Relaxed structures: F-43m NbRuSb(100) on P4mm BaTiO3(100)

4 cells of NbRuSb(100) on 5 of BaTiO3(100), with [01-1] along [02-1]; the film is strained by +3.8% and +2.2% in the plane and −2.3% along its normal. The learned potential PET-MAD placed the film on the substrate, for up to three pairs of terminations. DFT then relaxed up to 6 Å on each side of the interface, with the rest of the substrate held and the rest of the film rigid, and the same atoms of each slab alone.

The strained slab of F-43m NbRuSb(100) alone (32 Nb, 32 Ru and 32 Sb atoms), relaxed in r2SCAN+rVV10:
96
Lattice="-7.9523 4.0379 0 -3.9762 -8.0758 0 0 0 38.4" pbc="T T F"
Ru -11.369 -2.935 7.609
Ru -5.404 -0.916 7.609
Sb -6.513 -3.138 8.574
Sb -10.258 -0.712 8.574
Sb -4.294 1.307 8.574
Sb -8.501 2.919 8.574
Nb -5.262 -6.052 8.818
Nb -9.52 -3.854 8.818
Nb -3.556 -1.835 8.818
Nb -7.25 0.005 8.818
Ru -4.41 -3.945 10.218
Ru -8.386 -1.927 10.237
Ru -2.422 0.092 10.237
Ru -6.398 2.112 10.218
Sb -5.404 -5.957 11.726
Sb -9.378 -3.953 11.726
Nb -6.4 -2.946 11.665
Sb -3.414 -1.934 11.726
Nb -10.371 -0.907 11.665
Sb -7.392 0.099 11.726
Nb -4.407 1.112 11.665
Nb -8.388 3.111 11.665
Ru -7.391 -4.956 13.195
Ru -11.367 -2.937 13.195
Ru -5.403 -0.918 13.195
Ru -9.38 1.101 13.195
Nb -5.404 -5.964 14.694
Nb -9.38 -3.945 14.694
Sb -6.397 -2.937 14.688
Nb -3.416 -1.926 14.694
Sb -10.374 -0.918 14.688
Nb -7.392 0.093 14.694
Sb -4.409 1.101 14.688
Sb -8.385 3.119 14.688
Ru -4.409 -3.946 16.2
Ru -8.385 -1.927 16.2
Ru -2.421 0.092 16.2
Ru -6.397 2.111 16.2
Sb -5.403 -5.966 17.693
Sb -9.38 -3.947 17.693
Nb -6.398 -2.936 17.699
Sb -3.415 -1.928 17.693
Nb -10.374 -0.917 17.699
Sb -7.391 0.091 17.693
Nb -4.41 1.102 17.699
Nb -8.386 3.121 17.699
Ru -7.391 -4.956 19.205
Ru -11.367 -2.937 19.205
Ru -5.403 -0.918 19.205
Ru -9.38 1.101 19.205
Nb -5.404 -5.964 20.704
Nb -9.38 -3.945 20.704
Sb -6.397 -2.937 20.697
Nb -3.416 -1.926 20.704
Sb -10.374 -0.918 20.697
Nb -7.392 0.093 20.704
Sb -4.409 1.101 20.697
Sb -8.385 3.119 20.697
Ru -4.409 -3.946 22.209
Ru -8.385 -1.927 22.209
Ru -2.421 0.092 22.209
Ru -6.397 2.111 22.209
Sb -5.403 -5.966 23.702
Sb -9.38 -3.947 23.702
Nb -6.398 -2.936 23.708
Sb -3.415 -1.928 23.702
Nb -10.374 -0.917 23.708
Sb -7.391 0.091 23.702
Nb -4.41 1.102 23.708
Nb -8.386 3.121 23.708
Ru -7.391 -4.956 25.214
Ru -11.367 -2.937 25.214
Ru -5.403 -0.918 25.214
Ru -9.38 1.101 25.214
Nb -5.389 -5.971 26.725
Nb -9.396 -3.936 26.724
Sb -6.402 -2.942 26.67
Nb -3.431 -1.917 26.724
Sb -10.364 -0.911 26.67
Nb -7.377 0.086 26.725
Sb -4.4 1.108 26.67
Sb -8.39 3.115 26.67
Ru -4.406 -3.943 28.186
Ru -8.385 -1.922 28.201
Ru -2.42 0.097 28.201
Ru -6.394 2.114 28.186
Nb -6.476 -3.111 29.575
Nb -10.294 -0.742 29.578
Nb -4.33 1.277 29.578
Nb -8.463 2.945 29.575
Sb -5.185 -6.06 29.85
Sb -9.587 -3.84 29.848
Sb -3.622 -1.821 29.848
Sb -7.173 -0.003 29.85
Ru -7.384 -4.947 30.837
Ru -9.372 1.11 30.837

The interface (25 Ba, 32 Nb, 75 O, 32 Ru, 32 Sb and 25 Ti atoms), relaxed in r2SCAN+rVV10:
221
Lattice="-7.9523 4.0379 0 -3.9762 -8.0758 0 0 0 57.6" pbc="T T F"
O -3.88 -6.147 7.027
O -9.894 -4.188 7.049
O -5.917 -4.189 7.049
O -7.856 -2.109 7.027
O -3.88 -2.109 7.027
O -9.893 -0.151 7.049
O -5.917 -0.151 7.049
O -1.941 -0.151 7.049
O -7.856 1.929 7.027
O -3.88 1.929 7.027
Ti -6.04 -5.98 7.159
Ti -10.016 -1.942 7.159
Ti -6.04 -1.942 7.159
Ti -2.064 -1.942 7.159
Ti -6.04 2.096 7.159
O -5.942 -6.109 9.04
Ba -7.971 -4.029 8.96
Ba -3.995 -4.029 8.96
O -9.918 -2.072 9.04
O -5.942 -2.072 9.04
O -1.966 -2.072 9.04
Ba -7.971 0.009 8.96
Ba -3.995 0.009 8.96
Ba -0.019 0.009 8.96
O -5.942 1.966 9.04
O -3.928 -6.114 11.027
Ti -6.033 -5.975 11.045
O -9.921 -4.141 11.03
O -5.945 -4.141 11.03
O -7.904 -2.076 11.027
O -3.928 -2.076 11.027
Ti -10.009 -1.937 11.045
Ti -6.033 -1.937 11.045
Ti -2.057 -1.937 11.045
O -9.921 -0.103 11.03
O -5.945 -0.103 11.03
O -1.969 -0.103 11.03
O -7.904 1.962 11.027
O -3.928 1.962 11.027
Ti -6.033 2.101 11.045
Ba -3.976 -8.063 13.013
O -5.964 -6.101 13.013
Ba -7.952 -4.025 13.013
Ba -3.976 -4.025 13.013
O -9.94 -2.064 13.013
O -5.964 -2.063 13.013
O -1.988 -2.063 13.013
Ba -7.952 0.013 13.013
Ba -3.976 0.013 13.013
O -5.964 1.974 13.013
O -3.976 -6.101 15.001
Ti -5.964 -5.989 15.001
O -9.94 -4.123 15.001
O -5.964 -4.123 15.001
O -7.952 -2.064 15.001
O -3.976 -2.063 15.001
Ti -9.94 -1.951 15.001
Ti -5.964 -1.951 15.001
Ti -1.988 -1.951 15.001
O -9.94 -0.085 15.001
O -5.964 -0.085 15.001
O -1.988 -0.085 15.001
O -7.952 1.974 15.001
O -3.976 1.974 15.001
Ti -5.964 2.087 15.001
Ba -3.976 -8.063 16.989
O -5.964 -6.101 16.989
Ba -7.952 -4.025 16.989
Ba -3.976 -4.025 16.989
O -9.94 -2.064 16.989
O -5.964 -2.063 16.989
O -1.988 -2.063 16.989
Ba -7.952 0.013 16.989
Ba -3.976 0.013 16.989
O -5.964 1.974 16.989
O -3.976 -6.101 18.977
Ti -5.964 -5.989 18.977
O -9.94 -4.123 18.977
O -5.964 -4.123 18.977
O -7.952 -2.064 18.977
O -3.976 -2.063 18.977
Ti -9.94 -1.951 18.977
Ti -5.964 -1.951 18.977
Ti -1.988 -1.951 18.977
O -9.94 -0.085 18.977
O -5.964 -0.085 18.977
O -1.988 -0.085 18.977
O -7.952 1.974 18.977
O -3.976 1.974 18.977
Ti -5.964 2.087 18.977
Ba -3.996 -8.051 20.942
O -5.997 -6.092 20.925
Ba -3.957 -4.044 20.943
O -9.909 -2.085 20.922
O -1.987 -2.07 20.919
Ba -7.947 -4.03 20.956
O -5.962 -2.035 21.017
Ba -7.967 0.016 20.959
Ba -3.954 0.007 20.964
O -5.963 1.965 21.011
O -3.982 -6.086 22.908
Ti -5.94 -1.994 22.945
O -9.912 -0.075 22.927
O -2.004 -0.072 22.936
Ti -5.973 2.098 22.948
Ti -5.979 -5.989 22.995
O -9.946 -4.123 22.973
O -5.966 -4.08 22.983
O -7.908 -2.075 23.021
O -3.993 -2.077 22.982
Ti -9.905 -1.97 22.988
Ti -1.982 -1.969 23.016
O -7.927 1.978 22.986
O -4.024 1.985 23.014
O -5.959 -0.093 23.092
Ba -4.035 -7.983 24.824
O -5.959 -6.12 24.816
Ba -3.897 -4.12 24.822
O -9.958 -2.057 24.813
O -1.986 -2.075 24.836
Ba -7.939 0.003 24.929
Ba -3.974 0.008 24.933
Ba -7.947 -4.028 24.995
O -6.049 2.083 25.141
O -5.86 -2.14 25.157
Ru -5.378 -2.68 27.132
Ru -6.512 2.653 27.125
Sb -6.032 -5.095 28.271
Sb -9.815 -3.016 28.269
Sb -3.88 -0.842 28.399
Sb -7.999 0.818 28.401
Nb -4.876 2.005 28.55
Nb -3.208 -3.871 28.608
Nb -7.011 -2.03 28.551
Nb -0.712 -0.186 28.602
Ru -3.943 -6.068 29.851
Ru -1.962 -2.03 29.936
Ru -7.923 -4.051 30.04
Ru -5.937 -0.008 30.061
Nb -5.941 -5.059 31.399
Nb -9.9 -3.039 31.398
Nb -3.963 -1.003 31.439
Nb -7.906 0.983 31.44
Sb -2.956 -4.07 31.466
Sb -6.929 -2.033 31.491
Sb -0.957 0.009 31.464
Sb -4.936 2.009 31.492
Ru -4.938 -3.039 32.95
Ru -8.914 -1.02 32.95
Ru -2.95 0.999 32.95
Ru -6.926 3.018 32.95
Sb -5.932 -5.058 34.442
Nb -2.95 -4.047 34.449
Sb -9.908 -3.039 34.442
Nb -6.926 -2.028 34.449
Sb -3.944 -1.02 34.442
Nb -0.962 -0.009 34.449
Sb -7.92 0.999 34.442
Nb -4.938 2.01 34.449
Ru -3.944 -6.067 35.954
Ru -7.92 -4.048 35.954
Ru -1.956 -2.029 35.954
Ru -5.932 -0.01 35.954
Sb -2.95 -4.049 37.447
Sb -6.926 -2.03 37.447
Sb -0.962 -0.011 37.447
Sb -4.938 2.008 37.447
Nb -5.932 -5.056 37.453
Nb -9.908 -3.038 37.453
Nb -3.944 -1.019 37.453
Nb -7.92 1 37.453
Ru -4.938 -3.039 38.959
Ru -8.914 -1.02 38.959
Ru -2.95 0.999 38.959
Ru -6.926 3.018 38.959
Sb -5.932 -5.058 40.452
Nb -2.95 -4.047 40.458
Sb -9.908 -3.039 40.452
Nb -6.926 -2.028 40.458
Sb -3.944 -1.02 40.452
Nb -0.962 -0.009 40.458
Sb -7.92 0.999 40.452
Nb -4.938 2.01 40.458
Ru -3.944 -6.067 41.964
Ru -7.92 -4.048 41.964
Ru -1.956 -2.029 41.964
Ru -5.932 -0.01 41.964
Nb -5.932 -5.056 43.462
Sb -2.95 -4.049 43.456
Nb -9.908 -3.038 43.462
Sb -6.926 -2.03 43.456
Nb -3.944 -1.019 43.462
Sb -0.962 -0.011 43.456
Nb -7.92 1 43.462
Sb -4.938 2.008 43.456
Ru -4.938 -3.039 44.968
Ru -8.914 -1.02 44.968
Ru -2.95 0.999 44.968
Ru -6.926 3.018 44.968
Sb -5.936 -5.063 46.424
Sb -9.899 -3.032 46.424
Sb -3.934 -1.012 46.424
Sb -7.924 0.994 46.424
Nb -2.966 -4.038 46.478
Nb -6.911 -2.035 46.479
Nb -0.947 -0.016 46.479
Nb -4.954 2.019 46.478
Ru -3.94 -6.063 47.94
Ru -5.928 -0.007 47.94
Ru -7.919 -4.043 47.955
Ru -1.955 -2.024 47.955
Nb -6.01 -5.232 49.33
Nb -9.829 -2.863 49.332
Nb -3.865 -0.844 49.332
Nb -7.998 0.825 49.33
Sb -3.157 -3.941 49.602
Sb -6.707 -2.124 49.604
Sb -0.743 -0.105 49.604
Sb -5.145 2.115 49.602
Ru -8.906 -1.011 50.591
Ru -2.942 1.008 50.591
